Relaxed structures from a DFT study of a Si vacancy near the interface of SiO2 on the polar faces of 4H-SiC

They can include metastable forms and reference structures, such as a clean host or a free molecule. Learned potentials proposed many of the starting structures, and made any amorphous part.

A periodic cell (C182H16O126Si239, charge +2), relaxed in HSE06:
563
Lattice="10.6704 11.089 0 -11.524 11.089 0 -0.8096 0.6209 25.9901" pbc="T T T"
C 4.058 4.624 0.521
C 3.622 15.714 0.521
C 3.167 7.616 0.645
C 2.732 18.702 0.645
C 0.967 5.291 0.734
C -4.949 6.852 0.718
C 6.152 6.852 0.725
C -2.828 9.02 0.712
C 8.267 9.02 0.723
C -3.566 12.123 0.746
C -6.595 12.709 0.663
C 4.501 12.714 0.666
C 0.534 16.379 0.748
C 1.883 2.371 0.775
C -1.087 3.042 0.806
C -1.916 6.058 0.815
C 0.182 8.28 0.818
C -5.799 9.804 0.793
C 5.302 9.808 0.802
C -8.788 10.546 0.779
C 2.314 10.552 0.778
C -0.677 11.192 0.783
C 10.419 11.193 0.783
C 7.532 12.125 0.752
C 1.451 13.463 0.787
C -1.517 14.13 0.815
C -4.497 14.967 0.802
C 6.598 14.969 0.795
C -2.346 17.145 0.831
C -0.253 19.363 0.833
Si 2.749 5.843 1.18
Si -7.901 13.976 1.241
Si 3.194 13.978 1.246
Si 2.316 16.932 1.188
Si -6.229 8.073 1.341
Si 4.874 8.078 1.349
Si -4.069 10.312 1.275
Si 7.029 10.316 1.29
Si -5.792 16.209 1.308
Si 5.301 16.209 1.304
Si 0.603 3.571 1.394
Si -2.365 4.311 1.399
Si -0.229 6.574 1.444
Si -3.249 7.31 1.354
Si 1.893 8.81 1.356
Si -1.12 9.487 1.383
Si -7.071 11.029 1.369
Si 4.03 11.035 1.375
Si -10.071 11.741 1.392
Si 1.027 11.74 1.394
Si -4.934 13.25 1.36
Si 6.163 13.255 1.364
Si 0.17 14.66 1.409
Si -2.793 15.396 1.407
Si -3.677 18.4 1.365
Si 1.46 19.893 1.361
Si -1.549 20.581 1.389
Si -1.896 12.439 1.51
Si 9.202 12.446 1.511
Si -0.661 17.659 1.462
C 2.75 5.834 3.135
C 2.307 16.924 3.149
C -3.227 7.307 3.239
C -6.23 8.059 3.228
C 4.883 8.064 3.24
C 1.907 8.796 3.245
C -4.07 10.296 3.195
C 7.031 10.297 3.216
C -7.072 11.02 3.249
C -7.907 13.977 3.171
C 3.185 13.978 3.177
C -5.794 16.191 3.22
C 5.29 16.191 3.208
C 0.616 3.601 3.273
C -2.368 4.35 3.272
C -0.223 6.562 3.298
C -1.1 9.507 3.266
C 4.032 11.026 3.256
C -10.061 11.749 3.272
C 1.037 11.746 3.275
C -1.928 12.461 3.349
C 9.171 12.47 3.346
C -4.937 13.224 3.251
C 6.161 13.23 3.251
C 0.178 14.691 3.297
C -2.797 15.429 3.289
C -0.664 17.643 3.323
C -3.65 18.392 3.259
C 1.466 19.876 3.256
C -1.53 20.604 3.273
Si 2.337 4.118 3.823
Si 4.444 6.334 3.828
Si -4.514 8.555 3.834
Si -6.221 14.464 3.843
Si 4.876 14.467 3.849
Si 1.907 15.205 3.831
Si 4.008 17.419 3.832
Si 0.206 1.89 3.926
Si -0.657 4.836 3.895
Si -3.669 5.585 3.857
Si 1.495 7.063 3.854
Si -1.521 7.79 3.889
Si 6.598 8.555 3.86
Si -7.501 9.292 3.87
Si 3.608 9.297 3.875
Si 0.616 10.013 3.883
Si -2.378 10.728 3.895
Si 8.722 10.747 3.906
Si -5.362 11.496 3.856
Si 5.741 11.508 3.87
Si -8.344 12.258 3.857
Si 2.755 12.258 3.862
Si -0.221 12.969 3.926
Si -3.234 13.702 3.888
Si 7.865 13.716 3.895
Si -1.101 15.92 3.919
Si -4.084 16.669 3.871
Si 1.049 18.146 3.879
Si -1.948 18.891 3.893
Si 0.186 21.11 3.885
C 2.343 4.121 5.736
C -3.669 5.587 5.75
C 4.456 6.337 5.733
C -4.52 8.548 5.736
C -5.367 11.478 5.748
C -6.212 14.46 5.746
C 1.903 15.206 5.744
C 4.001 17.421 5.739
C 0.198 1.896 5.801
C -0.66 4.843 5.774
C 1.495 7.065 5.751
C -1.518 7.793 5.772
C 6.619 8.534 5.784
C -7.507 9.287 5.766
C 3.619 9.291 5.772
C 0.623 10.017 5.78
C -2.38 10.727 5.776
C 8.722 10.757 5.787
C 5.744 11.493 5.764
C -8.342 12.256 5.761
C 2.755 12.252 5.766
C -0.233 12.973 5.803
C -3.24 13.683 5.782
C 7.863 13.718 5.776
C 4.876 14.46 5.751
C -1.119 15.923 5.839
C -4.069 16.666 5.801
C 1.018 18.144 5.797
C -1.939 18.91 5.773
C 0.191 21.119 5.781
Si -5.804 16.194 6.347
Si 0.637 3.628 6.38
Si -2.378 4.358 6.373
Si 2.763 5.838 6.379
Si -0.217 6.569 6.369
Si -3.24 7.315 6.359
Si -6.225 8.053 6.371
Si 4.9 8.054 6.38
Si 1.915 8.787 6.39
Si -1.086 9.511 6.393
Si -4.091 10.253 6.387
Si 7.021 10.271 6.4
Si -7.074 11.009 6.383
Si 4.039 11.017 6.394
Si 1.057 11.743 6.4
Si -10.044 11.761 6.402
Si -1.947 12.445 6.362
Si 9.149 12.49 6.386
Si -4.961 13.191 6.353
Si 6.155 13.22 6.379
Si -7.917 13.976 6.38
Si 3.18 13.972 6.387
Si 0.209 14.703 6.372
Si -2.83 15.384 6.391
Si 5.288 16.193 6.362
Si 2.31 16.924 6.394
Si -0.711 17.673 6.412
Si -3.604 18.395 6.402
Si 1.464 19.88 6.391
Si -1.512 20.638 6.395
C -0.207 6.579 8.245
C -3.242 7.326 8.235
C -1.96 12.439 8.232
C -4.951 13.174 8.232
C 0.189 14.733 8.247
C -5.762 16.207 8.225
C 5.273 16.2 8.245
C 0.647 3.634 8.258
C -2.375 4.362 8.25
C 2.776 5.842 8.277
C 4.949 8.045 8.274
C -6.228 8.054 8.266
C 1.929 8.79 8.28
C -1.082 9.52 8.277
C -4.09 10.259 8.278
C 7.024 10.269 8.29
C -7.072 11.007 8.28
C 4.042 11.016 8.29
C -10.04 11.77 8.292
C 1.052 11.756 8.29
C 9.148 12.493 8.258
C 6.149 13.212 8.262
C -7.903 13.977 8.279
C 3.173 13.976 8.285
C 2.264 16.936 8.291
C -0.879 17.677 8.343
C -3.448 18.319 8.334
C 1.46 19.875 8.281
C -1.505 20.66 8.283
Si -1.934 6.115 8.823
Si -1.42 14.072 8.838
Si -4.602 14.883 8.787
Si 6.554 14.95 8.837
Si -1.059 3.119 8.85
Si 1.059 5.349 8.911
Si -4.941 6.827 8.889
Si 3.219 7.56 8.919
Si 0.212 8.291 8.9
Si -2.801 9.031 8.899
Si -5.797 9.771 8.919
Si 5.319 9.782 8.929
Si -8.774 10.528 8.919
Si 2.342 10.518 8.917
Si -0.65 11.235 8.903
Si -11.755 11.303 8.912
Si -3.66 11.971 8.904
Si 7.452 12.018 8.923
Si -6.662 12.725 8.934
Si 4.454 12.74 8.945
Si -9.612 13.501 8.925
Si 1.486 13.481 8.929
Si -7.487 15.695 8.917
Si 3.578 15.701 8.923
Si 0.554 16.45 8.948
Si -5.287 17.905 8.918
Si 2.748 18.652 8.923
Si -0.242 19.455 8.929
Si -3.189 20.191 8.932
C -2.245 17.675 8.977
C -2.333 17.317 10.422
C -4.516 14.953 10.61
C -1.041 3.105 10.708
C -1.931 6.128 10.669
C -1.474 14.194 10.653
C 6.555 14.946 10.684
C 1.06 5.351 10.816
C -4.932 6.836 10.782
C -7.907 7.575 10.822
C 3.203 7.574 10.817
C 0.2 8.301 10.785
C -2.8 9.048 10.789
C -5.788 9.788 10.819
C 5.315 9.794 10.826
C -8.764 10.539 10.801
C 2.331 10.53 10.8
C -11.76 11.295 10.798
C -0.667 11.281 10.783
C -3.644 12.01 10.8
C 7.453 12.028 10.827
C -9.608 13.512 10.826
C 1.477 13.506 10.822
C -7.473 15.705 10.811
C 3.606 15.705 10.823
C 0.624 16.438 10.826
C -5.352 17.93 10.786
C -0.224 19.417 10.791
C -3.22 20.169 10.798
C 4.451 12.747 10.869
C -6.636 12.75 10.85
Si -2.774 15.499 10.963
Si -2.365 4.364 11.091
Si -5.326 5.101 11.388
Si -0.254 6.568 11.396
Si -3.214 7.302 11.385
Si -9.185 8.82 11.425
Si 1.9 8.805 11.417
Si -1.082 9.544 11.388
Si -4.077 10.277 11.431
Si 7.016 10.308 11.447
Si -10.045 11.782 11.411
Si 1.047 11.767 11.404
Si -1.943 12.51 11.431
Si -4.908 13.255 11.416
Si 0.185 14.719 11.449
Si -5.747 16.194 11.365
Si -0.66 17.679 11.363
Si -3.649 18.427 11.354
Si -1.502 20.664 11.409
Si -1.509 1.445 11.462
Si 0.607 3.633 11.458
Si 2.77 5.852 11.451
Si -6.193 8.066 11.465
Si 4.899 8.075 11.466
Si -7.067 11.007 11.479
Si 4.022 11.008 11.485
Si 6.177 13.268 11.455
Si -7.917 13.999 11.498
Si 3.174 13.999 11.504
Si 2.346 16.942 11.459
C -2.758 15.517 12.695
C -2.357 4.348 12.813
C -5.691 16.181 13.231
C -0.717 17.647 13.247
C -3.605 18.379 13.234
C -5.28 5.092 13.263
C 2.793 5.868 13.349
C -0.282 6.542 13.292
C -3.194 7.279 13.276
C -9.213 8.815 13.29
C 1.882 8.805 13.287
C -1.079 9.572 13.25
C -4.073 10.295 13.312
C 7.022 10.298 13.326
C -10.041 11.784 13.262
C 1.05 11.777 13.253
C -4.887 13.295 13.329
C -1.5 20.67 13.263
C -1.512 1.467 13.432
C 0.568 3.638 13.404
C -6.175 8.068 13.401
C 4.926 8.065 13.394
C -7.068 10.998 13.395
C 4.02 10.99 13.402
C -1.939 12.567 13.385
C 6.194 13.28 13.381
C 0.133 14.728 13.383
C 2.357 16.961 13.354
C -7.93 14.024 13.453
C 3.152 14.022 13.458
Si -3.877 16.555 13.726
Si -0.902 4.804 13.843
Si -3.458 5.447 13.79
Si -1.499 7.826 13.839
Si -3.155 14.015 13.768
Si -1.322 15.911 13.782
Si -1.921 18.927 13.823
Si -2.741 2.896 13.877
Si -6.537 6.311 13.921
Si 4.564 6.307 13.906
Si 1.425 7.08 13.892
Si 6.669 8.543 13.94
Si -10.471 10.067 13.886
Si 0.619 10.055 13.876
Si -2.367 10.791 13.912
Si 8.731 10.793 13.934
Si -5.342 11.541 13.947
Si -6.161 14.519 13.938
Si 0.995 18.178 13.876
Si 0.23 1.889 13.996
Si 2.25 4.209 14.039
Si -4.428 8.539 13.955
Si -7.533 9.23 14.036
Si 3.557 9.225 14.034
Si 5.741 11.535 13.971
Si 2.733 12.246 13.961
Si -8.355 12.251 13.961
Si -0.201 12.973 13.976
Si 4.921 14.517 13.961
Si 1.818 15.298 14.038
C -2.802 15.511 15.028
C -2.377 4.421 15.13
H 1.27 7.148 15.338
H 0.784 18.229 15.318
O -1.979 19.029 15.449
O -6.3 6.176 15.543
O 4.822 6.161 15.523
O -1.552 7.967 15.464
O -10.424 10.23 15.525
O 0.666 10.225 15.515
O -2.357 10.536 15.539
O 0.435 1.672 15.65
O 1.988 4.498 15.647
O 7.008 8.545 15.561
O -4.097 8.585 15.578
O 3.33 8.944 15.644
O -7.775 8.951 15.645
O 8.737 10.509 15.556
O 5.635 11.546 15.582
O -5.445 11.589 15.556
O -8.568 12.129 15.586
O 2.514 12.13 15.585
O -0.009 12.755 15.63
O -5.973 14.731 15.56
O 5.082 14.733 15.586
O 1.541 15.582 15.645
Si -2.602 9.026 16.118
H -2.829 15.517 16.114
Si -3.028 20.085 16.116
H -2.394 4.461 16.215
Si -9.991 11.647 16.222
Si 1.092 11.642 16.214
Si -6.322 16.005 16.501
Si 4.752 16.017 16.518
H -0.698 1.792 17.103
Si 2.409 5.142 17.086
O 2.461 6.755 17.071
Si -8.034 8.255 17.108
Si 3.078 8.256 17.111
Si -5.305 11.857 17.134
H -1.131 12.877 17.092
Si 1.956 16.236 17.085
O 1.998 17.851 17.053
Si 5.794 11.848 17.151
O -4.072 12.874 17.328
O 7.022 12.875 17.324
O -7.636 15.652 17.365
O 3.436 15.673 17.383
O -4.837 5.291 17.649
O -5.246 16.371 17.637
O -2.337 8.964 17.681
O -6.64 12.564 17.73
O 4.458 12.552 17.747
O -2.765 20.021 17.677
O -6.58 8.193 17.792
O 4.534 8.205 17.791
O -5.046 10.408 17.819
O -9.872 11.502 17.818
O 1.211 11.497 17.81
O 6.077 10.411 17.85
O -1.509 12.638 17.945
O -1.086 1.552 17.952
O 2.071 9.105 18.048
O -9.035 9.103 18.052
O 1.523 4.604 18.323
O 1.07 15.692 18.319
Si -2.916 13.254 18.39
Si 8.175 13.257 18.39
O -2.386 3.79 18.505
O -2.804 14.876 18.497
Si -5.525 9.08 18.62
Si 5.581 9.082 18.639
O -2.151 6.49 18.697
O -2.572 17.572 18.707
Si -2.707 7.998 18.922
Si -9.622 10.326 18.938
Si 1.473 10.325 18.932
Si -3.133 19.077 18.932
O -4.319 8.083 19.009
O -4.743 19.167 19.033
Si -6.974 13.316 19.132
Si 4.118 13.318 19.141
Si -5.225 5.05 19.247
Si -5.646 16.134 19.234
O -8.534 13.705 19.267
O 2.557 13.711 19.26
O -6.044 14.584 19.395
O 5.048 14.587 19.401
Si -2.404 5.085 19.48
Si -2.829 16.165 19.481
Si 1.888 3.721 19.649
Si 1.452 14.812 19.644
H -6.275 5.947 19.719
O 0.069 10.022 19.657
H -6.698 17.035 19.694
O -0.357 21.122 19.664
O -3.347 12.559 19.784
O 7.741 12.558 19.783
O -6.219 9.576 19.974
O 4.873 9.579 19.985
O -3.88 5.242 20.125
O -8.578 10.66 20.148
O 2.514 10.665 20.144
O -4.306 16.323 20.12
O 0.529 3.023 20.178
O 0.099 14.105 20.181
O -2.055 8.602 20.253
O -6.563 12.263 20.275
O 4.521 12.272 20.292
O -2.476 19.693 20.254
O -1.315 4.861 20.642
O -1.746 15.939 20.649
Si -7.032 10.775 20.659
Si 4.058 10.78 20.667
Si -1.008 9.69 20.814
Si -1.436 20.785 20.819
O 2.441 4.662 20.876
O 2.003 15.757 20.869
Si -0.514 3.606 21.285
O -1.849 10.978 21.313
O 9.242 10.982 21.315
Si -2.847 12.255 21.284
Si 8.245 12.261 21.283
Si -0.941 14.688 21.291
O -1.552 2.467 21.733
O -1.975 13.548 21.743
O 1.064 6.7 21.77
O 0.622 17.789 21.77
O -0.245 9.008 22.071
O -0.677 20.101 22.077
Si 1.659 5.246 22.176
O -6.575 10.687 22.211
O 4.517 10.69 22.219
O -4.17 12.028 22.212
O 6.924 12.032 22.215
Si 1.226 16.337 22.174
O 0.415 4.22 22.483
O -0.012 15.306 22.486
Si 0.196 7.632 22.766
Si -0.239 18.723 22.77
Si -5.47 11.526 23.063
Si 5.625 11.528 23.068
O -1.119 6.783 23.226
O -1.554 17.876 23.237
O 2.536 5.491 23.517
O 2.105 16.584 23.512
O -6.299 12.649 23.85
O 4.798 12.651 23.857
O -2.269 4.455 24.135
O 1.142 7.92 24.058
O -2.697 15.547 24.143
O 0.708 19.005 24.06
O -1.345 2.022 24.341
O -6.026 5.983 24.336
O -7.172 8.173 24.295
O -4.427 8.237 24.309
O 3.933 8.174 24.296
O -4.933 10.644 24.296
O 6.163 10.643 24.298
O -1.767 13.117 24.348
O -7.409 14.779 24.252
O 3.683 14.782 24.251
O -6.447 17.072 24.341
O -4.85 19.325 24.317
O -8.718 10.108 24.36
O 2.385 10.112 24.362
O -2.388 10.37 24.363
O -11.103 11.239 24.359
O -0.003 11.24 24.36
O -8.901 12.661 24.393
O 2.195 12.666 24.392
O -2.816 21.454 24.371
Si -1.503 5.869 24.491
Si -1.934 16.961 24.502
Si -7.846 16.255 24.619
Si 3.244 16.258 24.617
Si -5.787 7.506 24.839
Si 5.314 7.506 24.844
Si -8.667 8.553 24.782
Si 2.437 8.556 24.782
Si -3.787 9.666 24.845
Si -7.446 13.281 24.763
Si 3.65 13.285 24.767
Si 7.307 9.667 24.853
Si -9.603 11.311 24.923
Si 1.497 11.316 24.923
Si -1.468 11.621 24.908
Si 9.627 11.621 24.909
Si -2.304 3.113 25.07
Si -2.729 14.204 25.075
O -0.098 5.653 25.316
O -0.532 16.744 25.33
O -2.536 6.761 25.376
O -4.079 13.226 25.366
O 7.02 13.219 25.368
O -2.968 17.847 25.393
H 0.991 3 25.671
H -0.643 8.855 25.714
H -6.64 10.433 25.69
H 4.466 10.439 25.699
H 0.552 14.099 25.683
H -5.274 15.579 25.698
H 5.816 15.578 25.691
H -1.082 19.929 25.729
